Relaxed structures: R-3m NaInS2(10-14) on R-3m KLuS2(10-11)

4 cells of NaInS2(10-14) on 4 of KLuS2(10-11), with [1-210] along [01-1-1]; the film is strained by +0.0% and −4.1% in the plane and +1.5% along its normal. The learned potential PET-MAD placed the film on the substrate, for up to three pairs of terminations. DFT then relaxed up to 6 Å on each side of the interface, with the rest of the substrate held and the rest of the film rigid, and the same atoms of each slab alone.

The interface (28 In, 24 K, 24 Lu, 28 Na and 104 S atoms), relaxed in r2SCAN+rVV10:
208
Lattice="-1.9641 7.3403 0 -13.7486 -7.3403 0 0 0 53.76" pbc="T T F"
K -11.811 -2.948 7.299
K -5.919 4.393 7.299
S -13.722 -0.709 8.118
S -5.866 -0.709 8.118
S -9.849 -0.79 8.171
S -1.993 -0.79 8.171
Lu -13.766 -6.816 9.203
Lu -7.874 0.524 9.203
Lu -11.771 0.577 9.241
Lu -3.915 0.577 9.241
S -11.798 -4.993 9.901
S -9.807 2.295 9.937
S -5.906 2.347 9.901
S -1.95 2.295 9.937
K -13.791 -2.695 10.618
K -9.779 -2.715 10.643
K -5.935 -2.695 10.618
K -3.886 4.625 10.643
S -11.794 -0.379 11.628
S -7.847 -0.376 11.62
S -3.938 -0.379 11.628
S -1.954 6.964 11.62
Lu -11.786 -6.016 12.43
Lu -9.818 1.312 12.429
Lu -5.893 1.324 12.43
Lu -1.962 1.312 12.429
S -13.749 -4.426 13.33
S -9.82 -4.426 13.33
S -7.856 2.914 13.33
S -3.928 2.914 13.33
K -11.784 -2.102 14.115
K -7.856 -2.102 14.115
K -5.892 5.238 14.115
K -1.964 5.238 14.115
S -13.749 0.222 14.899
S -9.82 0.222 14.899
S -5.892 0.222 14.899
S -1.964 0.222 14.899
Lu -13.749 -5.51 15.795
Lu -11.784 1.831 15.795
Lu -7.856 1.831 15.795
Lu -3.928 1.831 15.795
S -11.784 -3.901 16.691
S -7.856 -3.901 16.691
S -5.892 3.439 16.691
S -1.964 3.44 16.691
K -13.749 -1.577 17.476
K -9.82 -1.577 17.476
K -5.892 -1.577 17.476
K -3.928 5.764 17.476
S -13.749 -6.593 18.26
S -11.784 0.748 18.26
S -7.856 0.747 18.26
S -3.928 0.748 18.26
Lu -11.784 -4.984 19.156
Lu -9.82 2.356 19.156
Lu -5.892 2.356 19.156
Lu -1.964 2.356 19.156
S -13.749 -3.375 20.052
S -9.82 -3.375 20.052
S -7.856 3.965 20.052
S -3.928 3.965 20.052
K -11.784 -1.051 20.837
K -7.856 -1.051 20.837
K -3.928 -1.051 20.837
K -1.964 6.289 20.837
S -11.785 -6.067 21.621
S -9.82 1.273 21.621
S -5.892 1.273 21.621
S -1.964 1.273 21.621
Lu -13.787 -4.454 22.526
Lu -9.817 -4.481 22.47
Lu -7.827 2.861 22.528
Lu -3.932 2.899 22.536
S -11.79 -2.795 23.317
S -7.852 -2.849 23.363
S -5.907 4.476 23.436
S -1.965 4.51 23.405
K -9.756 -0.537 24.247
K -13.872 -0.406 24.189
K -5.911 -0.508 24.28
K -1.883 -0.484 24.255
S -11.83 1.81 24.926
S -7.878 1.777 24.988
S -3.867 1.842 24.988
S -13.771 -5.412 25.076
Lu -7.864 -3.898 25.723
Lu -11.811 -3.762 25.67
Lu -5.883 3.363 25.91
Lu -1.956 3.609 25.948
S -9.827 -2.574 26.742
S -13.704 -2.093 26.65
S -4.011 4.964 26.654
S -5.932 -2.435 26.75
K -3.773 -0.059 27.234
K -11.429 -0.045 27.235
S -5.789 2.396 28.688
S -1.762 3.319 28.907
S -9.305 1.933 29.089
In -6.118 -3.152 29.227
In -14.399 -1.579 29.167
Na -9.764 -3.993 29.301
S -0.802 -0.171 29.292
Na -4.259 4.777 29.401
S -8.197 -1.703 29.635
In -7.135 0.501 29.575
S -13.153 0.82 29.614
In -13.457 -5.264 29.746
S -12.24 -2.878 29.767
S -4.71 -1.074 29.814
Na -3.346 1.348 29.854
Na -10.604 -0.558 29.954
S -7.979 3.991 32.142
S -14.418 -1.481 32.233
Na -1.126 -0.19 32.22
S -7.037 0.5 32.179
Na -9.556 1.799 32.217
S -13.489 -5.182 32.306
In -4.843 -1.062 32.342
In -12.243 -2.855 32.373
Na -8.464 -1.962 32.394
In -13.196 0.767 32.353
Na -2.097 3.579 32.386
S -10.026 -4.268 32.474
S -3.603 1.255 32.514
In -5.841 2.677 32.544
S -4.549 4.86 32.454
S -10.937 -0.57 32.556
S -12.216 -2.881 35.052
S -4.851 -1.046 35.052
S -13.199 0.79 35.052
S -5.833 2.625 35.052
Na -13.682 -5.186 35.164
In -10 -4.268 35.162
Na -6.316 -3.351 35.164
Na -14.664 -1.516 35.164
In -10.982 -0.598 35.162
Na -7.298 0.319 35.164
In -3.617 1.238 35.162
In -4.599 4.908 35.162
S -8.764 -1.986 35.277
S -1.399 -0.151 35.277
S -9.747 1.685 35.277
S -2.381 3.52 35.277
S -10.015 -4.29 37.833
S -10.997 -0.619 37.833
S -3.632 1.216 37.833
S -4.614 4.886 37.833
Na -12.462 -2.925 37.944
In -8.781 -2.006 37.943
Na -5.097 -1.09 37.944
In -1.416 -0.171 37.943
Na -13.445 0.745 37.944
In -9.763 1.664 37.943
Na -6.079 2.58 37.944
In -2.398 3.499 37.943
S -13.929 -5.23 38.057
S -6.563 -3.395 38.057
S -14.911 -1.559 38.057
S -7.545 0.276 38.057
S -8.796 -2.028 40.614
S -1.431 -0.193 40.614
S -9.778 1.642 40.614
S -2.413 3.477 40.614
In -13.945 -5.25 40.724
Na -10.261 -4.334 40.725
In -6.58 -3.415 40.724
In -14.927 -1.58 40.724
Na -11.243 -0.664 40.725
In -7.562 0.255 40.724
Na -3.878 1.171 40.725
Na -4.86 4.841 40.725
S -12.709 -2.969 40.838
S -5.344 -1.133 40.838
S -13.691 0.702 40.838
S -6.326 2.537 40.838
S -13.954 -5.249 43.408
S -6.589 -3.414 43.408
S -14.936 -1.579 43.408
S -7.571 0.256 43.408
S -10.48 -4.372 43.504
In -12.738 -2.981 43.516
In -5.372 -1.146 43.516
S -11.461 -0.702 43.504
In -13.72 0.689 43.516
S -4.096 1.133 43.504
In -6.354 2.524 43.516
S -5.078 4.803 43.504
Na -9.011 -2.056 43.56
Na -1.645 -0.221 43.56
Na -9.993 1.614 43.56
Na -2.627 3.45 43.56
In -10.371 -4.358 46.053
In -11.353 -0.688 46.053
In -3.987 1.147 46.053
In -4.97 4.817 46.053
S -12.64 -2.955 46.177
S -5.275 -1.119 46.177
S -13.622 0.716 46.177
S -6.257 2.551 46.177
Na -14.164 -5.292 46.342
Na -6.799 -3.457 46.342
Na -15.146 -1.622 46.342
Na -7.781 0.213 46.342
S -9.285 -2.123 46.521
S -1.92 -0.288 46.521
S -10.267 1.548 46.521
S -2.902 3.383 46.521

The strained slab of R-3m NaInS2(10-14) alone (28 In, 28 Na and 56 S atoms), relaxed in r2SCAN+rVV10:
112
Lattice="-1.9641 7.3403 0 -13.7486 -7.3403 0 0 0 30.24" pbc="T T F"
S -8.288 -1.852 6.545
S -0.923 -0.017 6.544
S -9.27 1.818 6.544
S -1.905 3.653 6.543
Na -9.791 -4.189 6.718
Na -10.775 -0.517 6.729
Na -3.408 1.315 6.725
Na -4.391 4.986 6.715
S -12.294 -2.858 6.888
S -4.928 -1.023 6.889
S -13.277 0.813 6.888
S -5.91 2.648 6.888
In -13.585 -5.122 7.01
In -6.219 -3.288 7.011
In -14.567 -1.452 7.01
In -7.202 0.384 7.009
Na -8.562 -1.921 9.498
Na -1.197 -0.086 9.499
Na -9.543 1.749 9.498
Na -2.18 3.585 9.496
S -13.475 -5.109 9.559
In -12.201 -2.832 9.551
S -14.456 -1.439 9.56
In -4.836 -0.997 9.551
S -7.09 0.396 9.559
In -13.184 0.839 9.551
In -5.819 2.674 9.551
S -8.073 4.066 9.559
S -10.002 -4.234 9.657
S -10.984 -0.563 9.657
S -3.619 1.272 9.658
S -4.602 4.942 9.657
S -12.225 -2.844 12.228
S -4.86 -1.009 12.228
S -13.207 0.826 12.228
S -5.842 2.661 12.228
Na -13.69 -5.149 12.34
In -10.009 -4.231 12.339
Na -6.325 -3.314 12.34
Na -14.672 -1.479 12.34
In -10.991 -0.561 12.339
Na -7.307 0.356 12.34
In -3.626 1.274 12.339
In -4.608 4.945 12.339
S -8.773 -1.949 12.453
S -1.408 -0.114 12.453
S -9.755 1.721 12.453
S -2.39 3.556 12.453
S -10.024 -4.253 15.009
S -11.006 -0.583 15.009
S -3.641 1.252 15.009
S -4.623 4.923 15.009
Na -12.471 -2.888 15.121
In -8.79 -1.97 15.12
Na -5.106 -1.053 15.121
In -1.425 -0.135 15.12
Na -13.453 0.782 15.121
In -9.772 1.7 15.12
Na -6.088 2.617 15.121
In -2.407 3.536 15.12
S -13.937 -5.193 15.234
S -6.572 -3.358 15.234
S -14.919 -1.523 15.234
S -7.554 0.312 15.234
S -8.805 -1.992 17.79
S -1.44 -0.157 17.79
S -9.787 1.679 17.79
S -2.422 3.514 17.79
In -13.954 -5.214 17.9
Na -10.27 -4.297 17.901
In -6.589 -3.379 17.9
In -14.936 -1.544 17.9
Na -11.252 -0.627 17.901
In -7.571 0.291 17.9
Na -3.887 1.208 17.901
Na -4.869 4.878 17.901
S -12.718 -2.932 18.015
S -5.353 -1.097 18.015
S -13.7 0.738 18.015
S -6.335 2.573 18.015
S -13.963 -5.212 20.584
S -6.598 -3.377 20.584
S -14.945 -1.542 20.584
S -7.58 0.293 20.584
S -10.488 -4.335 20.681
In -12.747 -2.944 20.693
Na -9.02 -2.019 20.736
In -5.381 -1.109 20.693
S -11.47 -0.665 20.681
Na -1.654 -0.184 20.736
In -13.729 0.726 20.693
S -4.105 1.17 20.681
Na -10.002 1.651 20.736
In -6.363 2.561 20.693
Na -2.636 3.486 20.736
S -5.087 4.84 20.681
In -10.38 -4.322 23.229
In -11.362 -0.651 23.229
In -3.996 1.184 23.229
In -4.978 4.854 23.229
S -12.649 -2.918 23.353
S -5.284 -1.083 23.353
S -13.631 0.752 23.353
S -6.266 2.587 23.353
Na -14.173 -5.255 23.519
Na -6.808 -3.42 23.519
Na -15.155 -1.585 23.519
Na -7.79 0.25 23.519
S -9.294 -2.086 23.697
S -1.929 -0.251 23.697
S -10.276 1.584 23.697
S -2.911 3.42 23.697
